Relaxed structures from a DFT study of S on C's site at the coherent twin boundary on (111) in C (Fd-3m)

They can include metastable forms and reference structures, such as a clean host or a free molecule. Learned potentials proposed many of the starting structures, and made any amorphous part.

A guest at one site (C431S), relaxed in r2SCAN:
432
Lattice="7.5515 -4.3599 0 0 8.7197 0 0 0 37.0507" pbc="T T T"
C 7.517 -4.34 1.486
C 3.735 -2.156 1.48
C 6.255 -2.157 1.481
C 2.484 0.021 1.489
C 5 0.019 1.491
C 7.519 0.018 1.489
C 1.227 2.202 1.487
C 3.744 2.2 1.489
C 6.258 2.197 1.487
C 2.483 4.38 1.491
C 4.995 4.381 1.481
C 1.224 6.558 1.489
C 4.985 -2.878 1.982
C 7.515 -2.881 1.992
C 1.225 -0.707 2.001
C 3.739 -0.706 2.005
C 6.258 -0.706 2.002
C 2.487 1.475 2
C 5 1.471 2.006
C 7.517 1.469 2
C 1.226 3.655 2.006
C 3.741 3.653 2.002
C 6.253 3.652 1.992
C 2.481 5.835 2.005
C 4.977 -2.873 3.507
C 7.507 -2.876 3.521
C 1.223 -0.706 3.54
C 6.258 -0.705 3.545
C 2.485 1.477 3.539
C 7.515 1.469 3.539
C 3.74 3.653 3.545
C 6.245 3.657 3.521
C 3.737 -0.704 3.552
C 4.998 1.47 3.551
C 1.226 3.657 3.551
C 2.479 5.836 3.552
C 6.213 -3.587 3.99
C 1.226 0.757 4.033
C 7.509 2.92 4.033
C 2.48 -1.432 4.072
C 4.995 -1.43 4.055
C 7.519 -1.43 4.056
C 3.737 0.743 4.07
C 6.26 0.743 4.063
C 2.486 2.927 4.063
C 4.998 2.923 4.056
C 1.225 5.112 4.07
C 3.736 5.109 4.055
C 6.195 -3.576 5.493
C 2.485 -1.434 5.628
C 5.004 -1.431 5.607
C 7.528 -1.432 5.603
C 3.737 0.737 5.625
C 6.268 0.74 5.61
C 1.207 0.759 5.556
C 2.493 2.922 5.61
C 5.004 2.916 5.603
C 7.498 2.935 5.556
C 1.23 5.115 5.625
C 3.741 5.102 5.607
C 7.395 -4.27 5.875
C 3.756 -2.168 6.136
C 6.264 -2.156 6.099
C 5.011 0.01 6.131
C 7.536 0.017 6.131
C 1.237 2.196 6.115
C 3.753 2.185 6.131
C 6.268 2.191 6.115
C 2.496 4.375 6.131
C 4.999 4.374 6.099
C 2.462 -0.002 6.157
C 1.233 6.589 6.157
S 0.159 -0.092 7.546
C 3.799 -2.193 7.687
C 6.308 -2.185 7.662
C 2.57 -0.031 7.741
C 5.056 -0.014 7.681
C 6.299 2.145 7.677
C 1.292 2.192 7.677
C 3.79 2.165 7.682
C 2.541 4.348 7.681
C 5.046 4.349 7.662
C 0.02 4.355 7.682
C 1.312 6.51 7.741
C 5.065 -2.924 8.195
C 3.829 -0.742 8.218
C 6.319 -0.733 8.194
C 2.546 1.435 8.221
C 5.049 1.424 8.198
C 0.05 1.517 8.206
C 1.291 3.635 8.198
C 3.794 3.614 8.194
C 6.263 3.558 8.206
C 0.03 5.797 8.221
C 2.557 5.775 8.218
C 1.476 -0.852 8.451
C 5.075 -2.93 9.771
C 3.829 -0.748 9.793
C 6.331 -0.747 9.772
C 0.046 1.433 9.781
C 2.555 1.432 9.789
C 5.067 1.429 9.774
C 1.296 3.617 9.774
C 3.812 3.61 9.772
C 6.333 3.604 9.781
C 0.037 5.791 9.789
C 2.563 5.778 9.793
C 1.365 -0.788 9.885
C 3.82 -2.205 10.3
C 6.332 -2.203 10.29
C 0.049 -0.028 10.31
C 5.079 -0.022 10.3
C 1.298 2.162 10.298
C 3.814 2.159 10.296
C 6.329 2.155 10.298
C 0.037 4.338 10.296
C 2.559 4.333 10.3
C 5.074 4.338 10.29
C 2.584 -0.02 10.35
C 1.31 6.492 10.35
C 3.815 -2.202 11.842
C 6.329 -2.201 11.836
C 0.032 -0.018 11.846
C 5.075 -0.019 11.842
C 1.294 2.161 11.84
C 3.813 2.161 11.84
C 6.327 2.159 11.84
C 0.035 4.337 11.84
C 2.554 4.335 11.842
C 5.07 4.34 11.836
C 2.569 -0.013 11.866
C 1.296 6.502 11.866
C 6.326 -3.652 12.355
C 2.557 -1.476 12.366
C 5.071 -1.473 12.353
C 1.295 0.709 12.358
C 3.819 0.71 12.367
C 6.329 0.706 12.355
C 0.034 2.886 12.352
C 2.553 2.886 12.355
C 5.069 2.888 12.352
C 1.294 5.057 12.367
C 3.812 5.065 12.353
C 0.034 7.244 12.358
C 6.322 -3.65 13.895
C 2.551 -1.473 13.899
C 5.067 -1.471 13.894
C 1.289 0.71 13.896
C 3.813 0.711 13.901
C 6.325 0.709 13.895
C 0.031 2.888 13.894
C 2.549 2.887 13.895
C 5.066 2.89 13.894
C 1.29 5.062 13.901
C 3.808 5.068 13.894
C 0.03 7.248 13.896
C 5.064 -2.924 14.408
C 1.289 -0.744 14.408
C 3.808 -0.744 14.41
C 6.323 -0.744 14.407
C 0.029 1.436 14.408
C 2.549 1.436 14.409
C 5.067 1.438 14.41
C 1.289 3.613 14.41
C 3.806 3.616 14.407
C 6.322 3.617 14.408
C 0.03 5.795 14.409
C 2.548 5.794 14.41
C 5.06 -2.921 15.947
C 1.285 -0.742 15.946
C 3.803 -0.742 15.948
C 6.319 -0.742 15.947
C 0.026 1.438 15.947
C 2.544 1.438 15.947
C 5.062 1.439 15.948
C 1.285 3.616 15.948
C 3.802 3.618 15.947
C 6.319 3.619 15.947
C 0.026 5.798 15.947
C 2.544 5.797 15.948
C 3.801 -2.194 16.46
C 6.318 -2.194 16.459
C 0.025 -0.014 16.459
C 2.542 -0.014 16.459
C 5.06 -0.014 16.46
C 1.283 2.165 16.46
C 3.801 2.166 16.46
C 6.318 2.166 16.46
C 0.025 4.345 16.46
C 2.542 4.345 16.46
C 5.059 4.346 16.459
C 1.284 6.525 16.459
C 3.797 -2.192 17.998
C 6.314 -2.192 17.998
C 0.021 -0.012 17.998
C 2.538 -0.012 17.998
C 5.055 -0.012 17.998
C 1.279 2.168 17.999
C 3.797 2.168 17.998
C 6.314 2.168 17.999
C 0.021 4.348 17.998
C 2.538 4.348 17.998
C 5.055 4.348 17.998
C 1.279 6.528 17.998
C 6.312 -3.644 18.511
C 2.537 -1.464 18.511
C 5.054 -1.464 18.511
C 1.278 0.715 18.511
C 3.795 0.716 18.511
C 6.313 0.716 18.511
C 0.019 2.895 18.511
C 2.537 2.895 18.511
C 5.054 2.896 18.511
C 1.278 5.075 18.511
C 3.795 5.075 18.511
C 0.02 7.255 18.511
C 6.308 -3.642 20.049
C 2.532 -1.462 20.049
C 5.05 -1.462 20.049
C 1.274 0.718 20.049
C 3.791 0.718 20.049
C 6.308 0.718 20.049
C 0.015 2.898 20.049
C 2.532 2.898 20.049
C 5.05 2.898 20.049
C 1.274 5.078 20.049
C 3.791 5.078 20.049
C 0.015 7.258 20.049
C 5.048 -2.914 20.562
C 1.273 -0.735 20.562
C 3.79 -0.735 20.562
C 6.307 -0.735 20.562
C 0.014 1.445 20.562
C 2.531 1.445 20.562
C 5.048 1.445 20.562
C 1.272 3.625 20.562
C 3.79 3.625 20.562
C 6.307 3.625 20.562
C 0.014 5.805 20.562
C 2.531 5.805 20.562
C 5.044 -2.912 22.1
C 1.268 -0.732 22.1
C 3.785 -0.732 22.1
C 6.303 -0.732 22.1
C 0.01 1.448 22.1
C 2.527 1.448 22.1
C 5.044 1.448 22.1
C 1.268 3.628 22.1
C 3.785 3.628 22.1
C 6.303 3.628 22.1
C 0.01 5.808 22.1
C 2.527 5.808 22.1
C 3.784 -2.185 22.613
C 6.301 -2.185 22.613
C 0.008 -0.005 22.613
C 2.526 -0.005 22.613
C 5.043 -0.005 22.613
C 1.267 2.175 22.613
C 3.784 2.175 22.613
C 6.301 2.175 22.613
C 0.008 4.355 22.613
C 2.526 4.355 22.613
C 5.043 4.355 22.613
C 1.267 6.535 22.613
C 3.78 -2.182 24.151
C 6.297 -2.182 24.151
C 0.004 -0.002 24.151
C 2.521 -0.002 24.151
C 5.038 -0.002 24.151
C 1.263 2.178 24.151
C 3.78 2.178 24.151
C 6.297 2.178 24.151
C 0.004 4.358 24.151
C 2.521 4.358 24.151
C 5.038 4.358 24.151
C 1.263 6.538 24.151
C 6.296 -3.635 24.664
C 2.52 -1.455 24.664
C 5.037 -1.455 24.664
C 1.261 0.725 24.664
C 3.779 0.725 24.664
C 6.296 0.725 24.664
C 0.003 2.905 24.664
C 2.52 2.905 24.664
C 5.037 2.905 24.664
C 1.261 5.085 24.664
C 3.779 5.085 24.664
C 0.003 7.265 24.664
C 6.291 -3.632 26.201
C 2.516 -1.452 26.201
C 5.033 -1.452 26.201
C 7.55 -1.452 26.201
C 1.257 0.728 26.201
C 3.774 0.728 26.201
C 6.291 0.728 26.201
C 2.516 2.908 26.201
C 5.033 2.908 26.201
C 7.55 2.908 26.201
C 1.257 5.087 26.201
C 3.774 5.087 26.201
C 5.032 -2.905 26.717
C 7.549 -2.905 26.717
C 1.256 -0.725 26.717
C 3.773 -0.725 26.717
C 6.29 -0.725 26.717
C 2.514 1.455 26.717
C 5.032 1.455 26.717
C 7.549 1.455 26.717
C 1.256 3.635 26.717
C 3.773 3.635 26.717
C 6.29 3.635 26.717
C 2.514 5.815 26.717
C 5.027 -2.902 28.28
C 7.544 -2.902 28.28
C 1.251 -0.722 28.28
C 3.768 -0.722 28.28
C 6.285 -0.722 28.28
C 2.509 1.458 28.28
C 5.027 1.458 28.28
C 7.544 1.458 28.28
C 1.251 3.638 28.28
C 3.768 3.638 28.28
C 6.285 3.638 28.28
C 2.509 5.818 28.28
C 6.284 -3.628 28.796
C 2.508 -1.448 28.796
C 5.025 -1.448 28.796
C 7.543 -1.448 28.796
C 1.25 0.732 28.796
C 3.767 0.732 28.796
C 6.284 0.732 28.796
C 2.508 2.912 28.796
C 5.025 2.912 28.796
C 7.542 2.912 28.796
C 1.25 5.092 28.796
C 3.767 5.092 28.796
C 6.28 -3.625 30.333
C 2.504 -1.446 30.333
C 5.021 -1.446 30.333
C 7.538 -1.446 30.333
C 1.245 0.734 30.333
C 3.763 0.734 30.333
C 6.28 0.734 30.333
C 2.504 2.914 30.333
C 5.021 2.914 30.333
C 7.538 2.914 30.333
C 1.245 5.094 30.333
C 3.763 5.094 30.333
C 7.537 -4.351 30.846
C 3.761 -2.171 30.846
C 6.278 -2.171 30.846
C 2.503 0.009 30.846
C 5.02 0.008 30.846
C 7.537 0.008 30.846
C 1.244 2.188 30.846
C 3.761 2.188 30.846
C 6.278 2.188 30.846
C 2.503 4.368 30.846
C 5.02 4.368 30.846
C 1.244 6.548 30.846
C 7.533 -4.349 32.384
C 3.757 -2.169 32.384
C 6.274 -2.169 32.384
C 2.498 0.011 32.384
C 5.016 0.011 32.384
C 7.533 0.011 32.384
C 1.24 2.191 32.384
C 3.757 2.191 32.384
C 6.274 2.191 32.384
C 2.498 4.371 32.384
C 5.016 4.371 32.384
C 1.24 6.551 32.384
C 5.014 -2.895 32.897
C 7.532 -2.895 32.897
C 1.238 -0.715 32.897
C 3.756 -0.715 32.897
C 6.273 -0.715 32.897
C 2.497 1.465 32.897
C 5.014 1.465 32.897
C 7.531 1.465 32.897
C 1.239 3.645 32.897
C 3.756 3.645 32.897
C 6.273 3.645 32.897
C 2.497 5.825 32.897
C 5.01 -2.892 34.435
C 7.527 -2.892 34.435
C 1.234 -0.712 34.435
C 3.751 -0.712 34.435
C 6.269 -0.713 34.435
C 2.493 1.468 34.436
C 5.01 1.467 34.435
C 7.527 1.467 34.436
C 1.235 3.647 34.435
C 3.752 3.647 34.435
C 6.269 3.647 34.435
C 2.492 5.827 34.435
C 6.267 -3.618 34.948
C 2.49 -1.438 34.947
C 5.008 -1.438 34.947
C 7.526 -1.438 34.948
C 1.233 0.742 34.948
C 3.75 0.741 34.948
C 6.268 0.741 34.948
C 2.492 2.922 34.948
C 5.009 2.921 34.948
C 7.526 2.921 34.948
C 1.233 5.101 34.948
C 3.749 5.102 34.947
C 6.263 -3.616 36.486
C 2.486 -1.435 36.484
C 5.003 -1.435 36.485
C 7.522 -1.436 36.486
C 1.23 0.744 36.487
C 3.747 0.744 36.488
C 6.264 0.743 36.487
C 2.489 2.924 36.487
C 5.005 2.923 36.486
C 7.522 2.923 36.487
C 1.229 5.103 36.488
C 3.744 5.105 36.485
C 7.521 -4.342 36.999
C 3.74 -2.159 36.995
C 6.261 -2.16 36.996
C 2.487 0.018 37
C 5.003 0.018 37.001
C 7.522 0.017 37
C 1.23 2.199 37
C 3.747 2.198 37
C 6.262 2.196 37
C 2.487 4.378 37.001
C 5.002 4.378 36.996
C 1.228 6.557 37

A guest at one site (C431S), relaxed in r2SCAN:
432
Lattice="7.5515 -4.3599 0 0 8.7197 0 0 0 37.0507" pbc="T T T"
C 6.292 -2.191 1.499
C 2.519 -0.012 1.499
C 5.035 -0.012 1.501
C 1.259 2.168 1.499
C 3.776 2.169 1.499
C 6.292 2.166 1.497
C 0 4.344 1.495
C 2.517 4.348 1.501
C 5.033 4.348 1.499
C 1.259 6.525 1.497
C 3.775 6.529 1.499
C 0 8.708 1.5
C 3.777 -0.738 2.015
C 6.293 -0.74 2.014
C 0 1.442 2.013
C 2.519 1.443 2.011
C 5.034 1.441 2.013
C 1.259 3.62 2.014
C 3.775 3.622 2.015
C 6.291 3.62 2.01
C 0 5.793 2.004
C 2.518 5.801 2.013
C 5.033 5.803 2.011
C 1.261 7.979 2.01
C 6.29 3.615 3.546
C 0 5.788 3.537
C 1.262 7.975 3.546
C 3.777 -0.738 3.558
C 6.293 -0.74 3.557
C 0 1.444 3.553
C 2.52 1.444 3.55
C 5.033 1.44 3.555
C 1.259 3.62 3.557
C 3.774 3.622 3.558
C 2.518 5.8 3.555
C 5.031 5.803 3.55
C 0 7.227 4.034
C 5.036 -1.465 4.074
C 1.266 0.717 4.055
C 3.775 0.716 4.07
C 6.291 0.712 4.067
C 0 2.897 4.075
C 2.516 2.895 4.074
C 5.031 2.894 4.069
C 1.26 5.072 4.067
C 3.777 5.076 4.07
C 6.285 5.077 4.055
C 2.521 7.253 4.069
C 5.04 -1.463 5.622
C 1.27 0.723 5.59
C 3.775 0.719 5.614
C 6.289 0.715 5.612
C 0 2.901 5.622
C 2.512 2.897 5.622
C 5.027 2.894 5.614
C 1.262 5.074 5.612
C 3.777 5.079 5.614
C 6.282 5.082 5.59
C 0 7.218 5.557
C 2.524 7.254 5.614
C 0 8.659 5.972
C 6.305 -2.182 6.147
C 2.521 -0.011 6.129
C 5.03 -0.004 6.132
C 1.247 2.177 6.147
C 3.768 2.172 6.136
C 6.282 2.162 6.121
C 5.031 4.349 6.129
C 0 4.361 6.135
C 2.521 4.355 6.132
C 1.27 6.522 6.121
C 3.784 6.532 6.136
S 0 8.672 7.644
C 3.79 -2.178 7.683
C 6.291 -2.108 7.711
C 2.545 0 7.683
C 5.016 0.022 7.678
C 6.26 2.14 7.678
C 3.762 2.182 7.683
C 1.26 2.252 7.711
C 0 4.38 7.68
C 2.536 4.381 7.678
C 5.007 4.36 7.683
C 1.292 6.5 7.678
C 5.048 -2.897 8.213
C 3.793 -0.724 8.198
C 6.262 -0.678 8.2
C 5.003 1.441 8.197
C 2.503 1.463 8.213
C 6.178 3.544 8.232
C 3.759 3.636 8.198
C 1.289 3.682 8.2
C 0 5.813 8.201
C 2.548 5.801 8.197
C 1.374 7.903 8.232
C 0 1.908 8.392
C 5.04 -2.896 9.777
C 1.274 -0.736 9.79
C 3.781 -0.718 9.772
C 6.278 -0.699 9.773
C 2.512 1.464 9.777
C 5.022 1.457 9.772
C 0 1.585 9.777
C 3.771 3.642 9.772
C 6.278 3.624 9.79
C 1.274 3.661 9.773
C 0 5.82 9.771
C 2.53 5.817 9.772
C 3.779 -2.17 10.29
C 6.282 -2.145 10.316
C 2.521 0.009 10.292
C 5.028 0.017 10.295
C 1.27 2.215 10.316
C 3.772 2.189 10.29
C 6.286 2.178 10.293
C 0 4.373 10.287
C 2.524 4.376 10.295
C 5.03 4.369 10.292
C 1.266 6.538 10.293
C 0 8.71 10.274
C 3.777 -2.17 11.832
C 6.286 -2.162 11.841
C 0 0.006 11.817
C 2.518 0.009 11.832
C 5.031 0.012 11.835
C 1.266 2.197 11.841
C 3.775 2.19 11.832
C 6.291 2.185 11.832
C 0 4.371 11.83
C 2.521 4.372 11.835
C 5.034 4.369 11.832
C 1.26 6.545 11.832
C 6.293 -3.623 12.339
C 2.518 -1.445 12.345
C 1.259 0.737 12.339
C 3.775 0.737 12.347
C 6.292 0.735 12.346
C 0 2.919 12.349
C 5.034 2.915 12.345
C 1.26 5.095 12.346
C 3.777 5.097 12.347
C 0 7.274 12.343
C 5.031 -1.441 12.353
C 2.521 2.919 12.353
C 6.294 -3.626 13.882
C 2.517 -1.445 13.885
C 5.032 -1.443 13.889
C 1.258 0.734 13.882
C 3.775 0.736 13.887
C 6.293 0.734 13.886
C 0 2.916 13.887
C 2.52 2.917 13.889
C 5.035 2.915 13.885
C 1.259 5.094 13.886
C 3.777 5.095 13.887
C 0 7.273 13.884
C 5.035 -2.899 14.398
C 1.258 -0.719 14.397
C 3.775 -0.718 14.401
C 6.293 -0.718 14.4
C 0 1.461 14.396
C 2.517 1.461 14.398
C 5.034 1.461 14.399
C 1.259 3.642 14.4
C 3.777 3.642 14.401
C 6.294 3.641 14.397
C 0 5.821 14.399
C 2.518 5.821 14.399
C 5.035 -2.9 15.938
C 1.258 -0.72 15.938
C 3.775 -0.72 15.94
C 6.293 -0.72 15.939
C 0 1.46 15.937
C 2.517 1.46 15.938
C 5.034 1.46 15.939
C 1.259 3.64 15.939
C 3.777 3.64 15.94
C 6.293 3.64 15.938
C 0 5.819 15.939
C 2.517 5.82 15.939
C 3.776 -2.174 16.452
C 6.293 -2.174 16.452
C 0 0.006 16.451
C 2.517 0.006 16.452
C 5.034 0.006 16.452
C 1.259 2.186 16.452
C 3.776 2.186 16.452
C 6.293 2.186 16.452
C 0 4.366 16.452
C 2.518 4.366 16.452
C 5.035 4.366 16.452
C 1.259 6.546 16.452
C 3.776 -2.175 17.992
C 6.293 -2.175 17.991
C 0 0.005 17.991
C 2.517 0.005 17.992
C 5.034 0.005 17.992
C 1.259 2.185 17.991
C 3.776 2.185 17.992
C 6.293 2.185 17.991
C 0 4.365 17.992
C 2.517 4.365 17.992
C 5.035 4.365 17.992
C 1.259 6.545 17.991
C 6.293 -3.629 18.505
C 2.517 -1.449 18.505
C 5.035 -1.449 18.505
C 1.259 0.731 18.505
C 3.776 0.731 18.505
C 6.293 0.731 18.505
C 0 2.911 18.505
C 2.517 2.911 18.505
C 5.035 2.911 18.505
C 1.259 5.091 18.505
C 3.776 5.091 18.505
C 0 7.271 18.505
C 6.293 -3.63 20.045
C 2.517 -1.45 20.045
C 5.035 -1.45 20.045
C 1.259 0.73 20.045
C 3.776 0.73 20.045
C 6.293 0.73 20.045
C 0 2.91 20.045
C 2.517 2.91 20.045
C 5.034 2.91 20.045
C 1.259 5.09 20.045
C 3.776 5.09 20.045
C 0 7.27 20.044
C 5.035 -2.904 20.558
C 1.259 -0.724 20.558
C 3.776 -0.724 20.558
C 6.293 -0.724 20.558
C 0 1.456 20.558
C 2.517 1.456 20.558
C 5.034 1.456 20.558
C 1.259 3.636 20.558
C 3.776 3.636 20.558
C 6.293 3.636 20.558
C 0 5.816 20.558
C 2.517 5.816 20.558
C 5.035 -2.905 22.097
C 1.259 -0.725 22.097
C 3.776 -0.725 22.097
C 6.293 -0.725 22.097
C 0 1.455 22.097
C 2.517 1.455 22.097
C 5.034 1.455 22.097
C 1.259 3.635 22.097
C 3.776 3.635 22.097
C 6.293 3.635 22.097
C 0 5.815 22.097
C 2.517 5.815 22.097
C 3.776 -2.179 22.611
C 6.293 -2.179 22.611
C 0 0.001 22.611
C 2.517 0.001 22.611
C 5.034 0.001 22.611
C 1.259 2.181 22.611
C 3.776 2.181 22.611
C 6.293 2.181 22.611
C 0 4.361 22.611
C 2.517 4.361 22.611
C 5.034 4.361 22.611
C 1.259 6.541 22.611
C 3.776 -2.18 24.15
C 6.293 -2.18 24.15
C 0 0 24.15
C 2.517 0 24.15
C 5.034 0 24.15
C 1.259 2.18 24.15
C 3.776 2.18 24.15
C 6.293 2.18 24.15
C 0 4.36 24.15
C 2.517 4.36 24.15
C 5.034 4.36 24.15
C 1.259 6.539 24.15
C 6.293 -3.634 24.664
C 2.517 -1.454 24.664
C 5.034 -1.454 24.664
C 1.259 0.726 24.664
C 3.776 0.726 24.664
C 6.293 0.726 24.664
C 0 2.906 24.664
C 2.517 2.906 24.664
C 5.034 2.906 24.664
C 1.259 5.086 24.664
C 3.776 5.086 24.664
C 0 7.266 24.664
C 5.034 -1.455 26.202
C 1.259 0.725 26.202
C 3.776 0.725 26.202
C 6.293 0.725 26.202
C 0 2.905 26.202
C 2.517 2.905 26.202
C 5.034 2.905 26.202
C 1.259 5.084 26.202
C 3.776 5.084 26.202
C 6.293 5.084 26.202
C 0 7.264 26.202
C 2.517 7.264 26.202
C 3.776 -0.729 26.719
C 6.293 -0.729 26.719
C 0 1.451 26.719
C 2.517 1.451 26.719
C 5.034 1.451 26.719
C 1.259 3.631 26.719
C 3.776 3.631 26.719
C 6.293 3.631 26.719
C 0 5.811 26.719
C 2.517 5.811 26.719
C 5.034 5.811 26.719
C 1.259 7.991 26.719
C 3.776 -0.731 28.283
C 6.293 -0.731 28.283
C 0 1.449 28.283
C 2.517 1.449 28.283
C 5.034 1.449 28.283
C 1.259 3.629 28.283
C 3.776 3.629 28.283
C 6.293 3.629 28.283
C 0 5.809 28.283
C 2.517 5.809 28.283
C 5.034 5.809 28.283
C 1.259 7.989 28.283
C 5.034 -1.458 28.799
C 1.259 0.722 28.799
C 3.776 0.722 28.799
C 6.293 0.722 28.799
C 0 2.902 28.799
C 2.517 2.902 28.799
C 5.034 2.902 28.799
C 1.259 5.082 28.799
C 3.776 5.082 28.799
C 6.293 5.082 28.799
C 0 7.262 28.799
C 2.517 7.262 28.799
C 5.034 -1.459 30.338
C 1.259 0.721 30.338
C 3.776 0.721 30.338
C 6.293 0.721 30.338
C 0 2.901 30.338
C 2.517 2.901 30.338
C 5.034 2.901 30.338
C 1.259 5.081 30.338
C 3.776 5.081 30.338
C 6.293 5.081 30.338
C 0 7.261 30.338
C 2.517 7.261 30.338
C 6.293 -2.186 30.851
C 2.517 -0.006 30.851
C 5.034 -0.006 30.851
C 1.259 2.174 30.851
C 3.776 2.174 30.851
C 6.293 2.174 30.851
C 0 4.354 30.851
C 2.517 4.354 30.851
C 5.034 4.354 30.851
C 1.259 6.534 30.851
C 3.776 6.534 30.851
C 0 8.714 30.851
C 6.293 -2.187 32.391
C 2.517 -0.007 32.391
C 5.034 -0.007 32.391
C 1.259 2.172 32.391
C 3.776 2.173 32.391
C 6.293 2.173 32.391
C 0 4.352 32.391
C 2.517 4.352 32.391
C 5.034 4.352 32.391
C 1.259 6.532 32.391
C 3.776 6.532 32.391
C 0 8.712 32.391
C 3.776 -0.734 32.904
C 6.293 -0.735 32.904
C 0 1.445 32.904
C 2.517 1.445 32.904
C 5.034 1.446 32.904
C 1.259 3.625 32.904
C 3.776 3.625 32.904
C 6.293 3.625 32.904
C 0 5.805 32.904
C 2.517 5.805 32.904
C 5.034 5.805 32.904
C 1.259 7.985 32.904
C 3.776 -0.736 34.444
C 6.293 -0.736 34.443
C 0 1.444 34.443
C 2.517 1.444 34.444
C 5.034 1.444 34.443
C 1.259 3.624 34.443
C 3.776 3.624 34.444
C 6.293 3.624 34.444
C 0 5.804 34.444
C 2.517 5.804 34.443
C 5.034 5.804 34.444
C 1.259 7.984 34.444
C 5.034 -1.463 34.957
C 1.259 0.717 34.957
C 3.776 0.717 34.957
C 6.293 0.717 34.957
C 0 2.896 34.956
C 2.517 2.897 34.957
C 5.034 2.897 34.957
C 1.259 5.077 34.957
C 3.776 5.077 34.957
C 6.293 5.077 34.957
C 0 7.257 34.957
C 2.517 7.257 34.957
C 5.034 -1.464 36.497
C 1.259 0.716 36.497
C 3.776 0.716 36.497
C 6.293 0.715 36.496
C 0 2.895 36.495
C 2.517 2.896 36.497
C 5.034 2.896 36.496
C 1.259 5.075 36.496
C 3.775 5.076 36.497
C 6.293 5.076 36.497
C 0 7.255 36.497
C 2.517 7.256 36.496
C 6.293 -2.191 37.01
C 2.518 -0.011 37.01
C 5.034 -0.011 37.01
C 1.259 2.169 37.01
C 3.776 2.169 37.01
C 6.292 2.168 37.009
C 0 4.346 37.008
C 2.517 4.349 37.01
C 5.034 4.349 37.01
C 1.259 6.528 37.009
C 3.775 6.529 37.01
C 0 8.709 37.01
